Relaxed point defects in Ti6O7 (P-1)

Each is one defect in a periodic cell, named by the atoms that it adds and removes. Nearby atoms may have rearranged, and its site needn't be the most stable one. Unless it was free, the lattice is the bulk crystal's, which may come from another functional.

One O vacancy (O41Ti36, net moment 1.6 μB), relaxed in r2SCAN:
77
Lattice="-5.2423 5.8936 -4.9531 -6.9903 4.0709 4.9581 3.4439 9.9382 0.1873" pbc="T T T"
Ti -4.32 8.617 -4.208
O -6.117 7.588 -3.804
O -1.723 12.516 -3.681
Ti -3.503 11.411 -3.595
O -4.279 5.144 -3.109
O -5.147 10.189 -3.114
Ti -1.883 9.012 -2.684
Ti -6.919 9.236 -2.71
Ti -2.643 14.103 -2.665
O -8.736 7.928 -2.463
O -4.42 12.884 -2.306
Ti -5.141 6.829 -2.143
Ti -6.224 11.585 -2.083
Ti -0.937 11.675 -1.974
O -1.877 5.651 -1.712
O -8.022 10.706 -1.72
O -2.745 10.696 -1.717
O -3.603 15.684 -1.665
Ti -9.649 9.43 -1.253
Ti -3.521 4.43 -1.232
Ti -4.395 9.465 -1.235
O -6.183 8.317 -1.067
Ti 0.82 9.411 -1.115
Ti -5.3 14.455 -1.097
O -0.907 8.252 -1.023
O -7.067 13.28 -1.029
O -1.857 13.263 -0.958
Ti -1.875 2.236 -0.579
Ti -7.916 7.166 -0.575
Ti -2.704 7.224 -0.619
Ti -8.842 12.229 -0.457
O -4.467 6.01 -0.415
O 0.705 6.023 -0.358
O -10.585 11.054 -0.404
Ti -3.594 12.15 -0.422
O -0.194 10.943 -0.269
O -5.401 11.062 -0.333
O -6.299 16.032 -0.273
O -2.487 3.924 0.485
O -8.613 8.85 0.465
O -3.429 8.858 0.536
O -9.547 13.901 0.547
Ti -5.172 7.682 0.589
O 1.856 8.942 0.583
O -4.271 13.818 0.592
Ti 0.093 7.711 0.705
Ti -6.099 12.746 0.707
Ti -0.802 12.668 0.727
Ti -6.976 17.699 0.741
O -6.947 6.632 1.16
O -1.753 6.685 1.233
O -7.831 11.595 1.199
Ti -3.487 5.491 1.324
O -2.598 11.612 1.272
Ti -9.619 10.447 1.367
Ti -4.365 10.481 1.384
Ti 0.842 10.474 1.429
Ti -5.27 15.395 1.416
O -5.096 4.232 1.8
O -5.993 9.206 1.851
O -0.763 9.213 1.946
O -6.967 14.165 1.984
Ti -7.791 8.326 2.215
Ti -2.575 8.332 2.298
O -9.594 7.027 2.438
Ti -3.449 13.274 2.357
O -4.386 7.009 2.542
O -5.278 11.983 2.595
Ti -6.197 5.686 2.787
Ti -7.095 10.676 2.842
Ti -1.879 10.682 2.915
O -3.675 9.786 3.285
O -4.565 14.743 3.326
Ti -5.285 8.527 3.761
O -7.019 7.333 3.852
O -2.73 12.344 4
Ti -4.526 11.288 4.545
